Relaxed crystal structures

W3GeSi5 (I4mm), relaxed in r2SCAN:
{"group": "I4mm", "cell": {"a": 3.23, "c": 23.613}, "sites": [["W", "2a", 0, 0, 0], ["Si", "2a", 0, 0, 0.1105], ["Si", "2a", 0, 0, 0.2196], ["W", "2a", 0, 0, 0.3295], ["Si", "2a", 0, 0, 0.4461], ["Si", "2a", 0, 0, 0.5547], ["W", "2a", 0, 0, 0.6647], ["Si", "2a", 0, 0, 0.7751], ["Ge", "2a", 0, 0, 0.8865]]}

LaMn2GeSi (I4mm), relaxed in r2SCAN:
{"group": "I4mm", "cell": {"a": 4.221, "c": 10.705}, "sites": [["La", "2a", 0, 0, 0], ["Mn", "4b", 0, 0.5, 0.2533], ["Si", "2a", 0, 0, 0.3794], ["Ge", "2a", 0, 0, 0.6183]]}

EuMn2GeSi (I4mm), relaxed in r2SCAN:
{"group": "I4mm", "cell": {"a": 4.182, "c": 10.652}, "sites": [["Eu", "2a", 0, 0, 0], ["Mn", "4b", 0, 0.5, 0.2525], ["Si", "2a", 0, 0, 0.3807], ["Ge", "2a", 0, 0, 0.6162]]}
